Relaxed structures from a DFT study of a free-standing (111) film of 6 cation layers cut from polar orthorhombic (Pca21) ZrO2; polar axis c, 1×2 cell, with 2 × (OH⁻ added on the positive face and H⁺ added on the negative face) per 92 Å² cell

They can include metastable forms, forms that only their symmetry keeps from distorting, and reference structures, such as a clean host or a free molecule. Many lattices were held, and may come from another functional. Learned potentials proposed many of the starting structures, and made any amorphous part.

A film (4 H, 98 O and 48 Zr atoms), relaxed in r2SCAN+rVV10:
150
Lattice="7.1749 0 0 7.1432 12.7555 0 0 0 33" pbc="T T F"
H 8.611 3.816 7.007
H 9.221 11.58 6.984
O 8.068 3.348 7.649
O 9.148 11.021 7.764
O 4.66 6.389 8.149
O 8.85 5.852 8.247
O 12.267 12.053 8.206
O 0.515 0.429 8.307
O 3.714 2.679 8.434
O 7.183 8.852 8.375
Zr 7.113 11.3 8.908
Zr 3.535 4.92 8.985
O 10.543 8.883 8.952
Zr 1.736 1.831 9.065
Zr 8.793 7.731 9.145
Zr 5.418 8.003 9.115
Zr 5.232 1.297 9.183
Zr 10.767 11.021 9.217
Zr 7.326 4.606 9.328
O 6.771 2.618 9.567
O 3.315 0.319 9.708
O 6.995 6.633 9.826
O 12.676 10.089 9.902
O 9.135 3.793 10.05
O 5.169 4.633 10.122
O 8.578 11.021 10.228
O 10.055 6.437 10.38
O 13.383 12.703 10.458
O 1.56 1.421 11.139
O 4.554 2.054 11.105
O 8.246 8.432 11.083
O 5.188 7.798 11.157
O 10.81 10.999 11.4
O 7.306 4.662 11.514
Zr 3.452 0.436 11.89
Zr 5.407 3.692 11.988
Zr 7.071 6.819 11.962
Zr 12.427 9.755 12.077
Zr 8.932 10.091 12.062
Zr 7.165 0.229 12.222
Zr 8.878 3.347 12.151
Zr 10.788 6.608 12.247
O 3.388 4.49 12.313
O 6.914 10.864 12.374
O 6.97 2.292 12.749
O 10.562 8.679 12.736
O 5.486 5.775 12.901
O 9.044 12.157 12.906
O 5.124 0.176 13.043
O 8.762 6.557 13.045
O 2.83 1.978 13.305
O 6.426 8.388 13.289
O 5.175 3.435 14.126
O 8.227 4.062 14.089
O 11.767 10.448 14.055
O 8.747 9.815 14.154
O 7.242 0.271 14.466
O 10.843 6.654 14.485
Zr 7.038 2.456 14.886
Zr 10.623 8.843 14.884
Zr 8.965 5.723 15.007
Zr 12.513 12.093 14.987
Zr 5.255 5.362 15.077
Zr 8.815 11.761 15.087
O 3.363 0.125 15.247
Zr 3.582 2.253 15.177
O 6.947 6.5 15.21
Zr 7.153 8.635 15.181
O 3.377 4.307 15.723
O 6.938 10.685 15.721
O 5.449 1.427 15.856
O 9.026 7.806 15.856
O 1.566 2.168 15.988
O 5.142 8.557 15.988
O 6.432 4.023 16.265
O 10.007 10.405 16.264
O 4.644 6.07 17.047
O 8.201 12.451 17.048
O 8.746 5.47 17.106
O 12.316 11.847 17.104
O 3.646 2.286 17.441
O 7.216 8.66 17.44
Zr 3.447 4.475 17.86
Zr 7.011 10.853 17.858
Zr 5.245 1.017 18.03
Zr 1.774 1.372 17.961
Zr 8.818 7.398 18.034
Zr 5.345 7.746 17.963
Zr 7.151 4.274 18.15
Zr 10.723 10.654 18.147
O 6.944 2.137 18.173
O 10.517 8.515 18.173
O 6.94 6.326 18.692
O 10.508 12.706 18.689
O 9.015 3.458 18.82
O 12.586 9.835 18.822
O 8.711 10.546 18.949
O 5.141 4.169 18.952
O 10.032 6.057 19.214
O 13.598 12.434 19.215
O 4.655 1.686 20.012
O 8.228 8.063 20.013
O 1.591 1.138 20.091
O 5.164 7.514 20.091
O 7.208 4.306 20.408
O 10.779 10.685 20.407
Zr 3.438 0.125 20.809
Zr 7.01 6.502 20.81
Zr 5.348 3.361 20.933
Zr 8.92 9.741 20.931
Zr 8.8 3.067 21.056
O 3.344 4.156 21.134
Zr 3.559 6.322 21.089
Zr 12.371 9.445 21.055
O 6.915 10.534 21.134
Zr 7.129 12.7 21.088
O 6.926 1.959 21.666
O 10.499 8.336 21.665
O 5.405 5.482 21.769
O 8.976 11.861 21.768
O 8.729 6.127 21.883
O 12.3 12.506 21.883
O 2.9 1.695 22.211
O 6.471 8.072 22.211
O 5.163 3.191 23.035
O 8.176 3.72 22.998
O 8.735 9.569 23.033
O 11.748 10.098 22.997
O 3.626 6.372 23.366
O 7.197 12.75 23.366
Zr 8.893 5.485 23.828
Zr 12.464 11.863 23.827
Zr 7.007 2.104 23.875
Zr 5.137 5.023 23.884
Zr 10.578 8.482 23.874
Zr 8.709 11.401 23.883
Zr 3.402 2.003 24.116
Zr 6.974 8.381 24.116
O 6.863 6.067 24.168
O 10.435 12.445 24.167
O 5.269 1.119 24.624
O 3.263 4.149 24.604
O 8.841 7.497 24.623
O 6.835 10.526 24.603
O 1.542 1.77 24.862
O 5.114 8.148 24.862
O 6.252 3.655 25.246
O 9.824 10.033 25.244
H 6.747 3.943 26.016
H 10.318 10.321 26.015

A film (4 H, 98 O and 48 Zr atoms), relaxed in r2SCAN+rVV10:
150
Lattice="7.1749 0 0 7.1432 12.7555 0 0 0 33.1" pbc="T T F"
H 12.355 9.99 6.993
H 9.304 10.27 7.162
O 11.768 9.589 7.641
O 9.205 10.922 7.862
O 4.487 6.476 8.324
O 12.422 12.187 8.282
O 0.736 0.373 8.355
O 8.722 5.724 8.363
O 3.634 2.679 8.473
O 7.266 8.926 8.484
O 6.876 2.741 8.953
Zr 7.201 11.296 8.972
Zr 3.473 4.92 9.1
Zr 5.339 8.152 9.12
Zr 5.294 1.321 9.19
Zr 1.87 1.72 9.212
Zr 10.873 10.975 9.203
Zr 8.737 7.735 9.322
Zr 7.282 4.674 9.51
O 10.395 8.905 9.525
O 3.39 0.292 9.759
O 6.919 6.7 9.927
O 9.064 3.723 10.099
O 12.767 10.171 10.066
O 5.157 4.575 10.186
O 8.549 11.166 10.392
O 6.322 0.129 10.514
O 9.917 6.337 10.526
O 4.608 2.084 11.132
O 1.603 1.412 11.238
O 5.13 7.828 11.233
O 8.155 8.475 11.225
O 10.842 11.044 11.481
O 7.264 4.65 11.605
Zr 3.509 0.423 11.955
Zr 5.345 3.706 12.127
Zr 7.01 6.873 12.067
Zr 8.963 10.131 12.126
Zr 12.419 9.776 12.158
Zr 7.201 0.214 12.316
Zr 8.876 3.346 12.254
Zr 10.754 6.659 12.33
O 3.365 4.5 12.4
O 6.91 10.899 12.502
O 6.973 2.299 12.825
O 10.542 8.711 12.831
O 5.445 5.794 12.986
O 9.092 12.175 13.015
O 5.146 0.201 13.126
O 8.72 6.582 13.141
O 2.875 2.002 13.374
O 6.368 8.401 13.403
O 5.173 3.455 14.232
O 8.229 4.067 14.17
O 8.734 9.83 14.231
O 11.741 10.483 14.156
O 7.255 0.294 14.56
O 10.82 6.674 14.565
Zr 7.036 2.468 14.976
Zr 10.613 8.868 14.975
Zr 8.95 5.744 15.089
Zr 12.518 12.11 15.074
Zr 5.239 5.391 15.175
Zr 8.819 11.772 15.168
O 3.364 0.147 15.347
Zr 3.576 2.264 15.274
O 6.933 6.518 15.3
Zr 7.147 8.66 15.272
O 3.367 4.324 15.813
O 6.934 10.706 15.81
O 5.448 1.445 15.946
O 9.016 7.823 15.948
O 1.563 2.186 16.075
O 5.131 8.577 16.082
O 6.431 4.044 16.349
O 9.988 10.418 16.358
O 4.631 6.089 17.135
O 8.195 12.468 17.139
O 8.737 5.488 17.194
O 12.31 11.861 17.192
O 3.64 2.302 17.533
O 7.209 8.679 17.528
Zr 7.007 10.872 17.949
Zr 1.767 1.384 18.05
Zr 3.435 4.491 17.952
Zr 5.239 1.031 18.122
Zr 8.81 7.415 18.123
Zr 5.337 7.766 18.052
Zr 7.142 4.29 18.233
Zr 10.715 10.669 18.234
O 6.936 2.153 18.26
O 10.509 8.531 18.265
O 6.93 6.344 18.777
O 10.502 12.721 18.778
O 9.006 3.474 18.908
O 12.58 9.851 18.912
O 5.133 4.186 19.039
O 8.703 10.563 19.041
O 10.021 6.072 19.305
O 13.59 12.449 19.307
O 4.648 1.701 20.102
O 8.218 8.08 20.102
O 1.583 1.151 20.179
O 5.155 7.529 20.18
O 7.199 4.321 20.494
O 10.771 10.7 20.495
Zr 3.431 0.139 20.895
Zr 7.002 6.516 20.895
Zr 5.341 3.377 21.022
Zr 8.913 9.756 21.022
Zr 8.791 3.081 21.141
Zr 12.363 9.46 21.142
O 3.336 4.17 21.221
Zr 3.55 6.336 21.181
O 6.908 10.548 21.225
Zr 7.122 12.713 21.182
O 6.919 1.973 21.755
O 10.49 8.351 21.754
O 5.397 5.497 21.859
O 8.969 11.875 21.86
O 8.72 6.141 21.972
O 12.291 12.519 21.974
O 2.891 1.709 22.298
O 6.463 8.086 22.298
O 5.155 3.207 23.123
O 8.168 3.734 23.085
O 8.727 9.585 23.124
O 11.74 10.112 23.086
O 0.045 0.007 23.456
O 3.617 6.385 23.455
Zr 8.883 5.497 23.918
Zr 12.454 11.875 23.919
Zr 6.998 2.118 23.962
Zr 5.129 5.038 23.976
Zr 10.569 8.496 23.961
Zr 8.701 11.415 23.976
Zr 3.393 2.017 24.203
Zr 6.964 8.395 24.203
O 6.855 6.081 24.263
O 10.426 12.459 24.262
O 5.26 1.134 24.711
O 3.254 4.163 24.694
O 8.832 7.511 24.711
O 6.826 10.54 24.694
O 1.533 1.784 24.949
O 5.105 8.161 24.948
O 6.245 3.668 25.334
O 9.817 10.046 25.334
H 6.738 3.953 26.106
H 10.31 10.33 26.107

A film (4 H, 98 O and 48 Zr atoms), relaxed in r2SCAN+rVV10:
150
Lattice="7.1749 0 0 7.1432 12.7555 0 0 0 33.1" pbc="T T F"
H 11.359 9.415 6.988
H 9.274 11.628 7.197
O 11.974 9.649 7.689
O 9.272 10.874 7.8
O 0.84 0.306 8.269
O 4.465 6.502 8.334
O 12.41 12.241 8.315
O 8.727 5.7 8.368
O 3.603 2.65 8.482
O 7.305 8.925 8.562
Zr 7.201 11.258 8.935
O 6.909 2.693 8.957
Zr 3.466 4.92 9.11
Zr 5.365 8.145 9.146
Zr 5.261 1.332 9.217
Zr 1.847 1.695 9.216
Zr 10.883 10.967 9.224
Zr 8.753 7.724 9.33
Zr 7.29 4.649 9.515
O 10.381 8.913 9.531
O 3.381 0.276 9.801
O 6.926 6.673 9.937
O 9.068 3.72 10.114
O 12.764 10.171 10.069
O 5.168 4.532 10.163
O 8.548 11.103 10.358
O 6.394 0.138 10.483
O 9.936 6.32 10.538
O 4.614 2.066 11.159
O 5.136 7.824 11.246
O 8.166 8.443 11.249
O 1.605 1.413 11.255
O 10.839 11.03 11.498
O 7.26 4.635 11.614
Zr 3.495 0.413 11.978
Zr 5.348 3.698 12.14
Zr 7.015 6.857 12.076
Zr 8.958 10.115 12.12
Zr 12.42 9.769 12.172
Zr 7.195 0.209 12.313
Zr 8.876 3.339 12.264
Zr 10.755 6.649 12.348
O 3.372 4.486 12.406
O 6.912 10.888 12.493
O 6.97 2.291 12.838
O 10.543 8.697 12.844
O 5.444 5.784 12.994
O 9.077 12.164 13.014
O 5.151 0.181 13.123
O 8.724 6.557 13.151
O 2.87 1.993 13.391
O 6.371 8.39 13.413
O 5.173 3.445 14.244
O 8.228 4.055 14.184
O 8.733 9.82 14.237
O 11.747 10.47 14.166
O 7.253 0.284 14.572
O 10.82 6.661 14.578
Zr 7.036 2.456 14.985
Zr 10.611 8.859 14.983
Zr 8.949 5.731 15.104
Zr 12.519 12.101 15.082
Zr 5.24 5.38 15.191
Zr 8.815 11.76 15.174
O 3.363 0.133 15.345
Zr 3.575 2.255 15.288
O 6.932 6.507 15.311
Zr 7.147 8.649 15.281
O 3.366 4.313 15.826
O 6.933 10.695 15.818
O 5.445 1.434 15.955
O 9.015 7.812 15.957
O 1.562 2.175 16.088
O 5.13 8.566 16.092
O 6.429 4.033 16.363
O 9.987 10.408 16.366
O 4.63 6.078 17.146
O 8.196 12.456 17.147
O 8.736 5.477 17.207
O 12.309 11.851 17.2
O 3.639 2.29 17.545
O 7.208 8.669 17.538
Zr 3.434 4.48 17.963
Zr 7.006 10.861 17.957
Zr 5.238 1.02 18.131
Zr 1.765 1.373 18.06
Zr 8.809 7.405 18.134
Zr 5.337 7.757 18.062
Zr 7.142 4.28 18.247
Zr 10.714 10.659 18.244
O 6.935 2.142 18.271
O 10.507 8.521 18.276
O 6.928 6.333 18.788
O 10.501 12.709 18.788
O 9.005 3.463 18.92
O 12.578 9.841 18.921
O 5.131 4.175 19.051
O 8.702 10.553 19.051
O 10.02 6.062 19.315
O 13.589 12.438 19.316
O 4.647 1.689 20.113
O 8.216 8.069 20.112
O 1.581 1.14 20.19
O 5.153 7.519 20.19
O 7.197 4.31 20.506
O 10.769 10.689 20.505
Zr 3.428 0.128 20.907
Zr 6.999 6.506 20.907
Zr 5.339 3.366 21.032
Zr 8.91 9.746 21.031
Zr 8.789 3.071 21.153
O 3.334 4.159 21.231
Zr 3.548 6.325 21.191
Zr 12.361 9.449 21.152
O 6.905 10.538 21.235
Zr 7.119 12.702 21.191
O 6.916 1.961 21.766
O 10.487 8.34 21.765
O 5.395 5.486 21.869
O 8.967 11.864 21.869
O 8.717 6.13 21.982
O 12.289 12.508 21.983
O 2.889 1.698 22.309
O 6.46 8.075 22.309
O 5.153 3.195 23.134
O 8.165 3.723 23.096
O 8.724 9.573 23.134
O 11.736 10.101 23.096
O 3.614 6.373 23.465
O 7.185 12.75 23.466
Zr 8.88 5.486 23.927
Zr 12.451 11.863 23.928
Zr 6.994 2.105 23.972
Zr 5.126 5.025 23.987
Zr 10.565 8.483 23.972
Zr 8.698 11.403 23.987
Zr 3.39 2.006 24.214
Zr 6.961 8.384 24.213
O 6.852 6.068 24.274
O 10.423 12.446 24.274
O 5.257 1.122 24.721
O 3.252 4.151 24.705
O 8.828 7.5 24.72
O 6.823 10.528 24.704
O 1.53 1.772 24.958
O 5.101 8.149 24.958
O 6.241 3.655 25.345
O 9.813 10.033 25.345
H 6.739 3.946 26.112
H 10.31 10.323 26.112
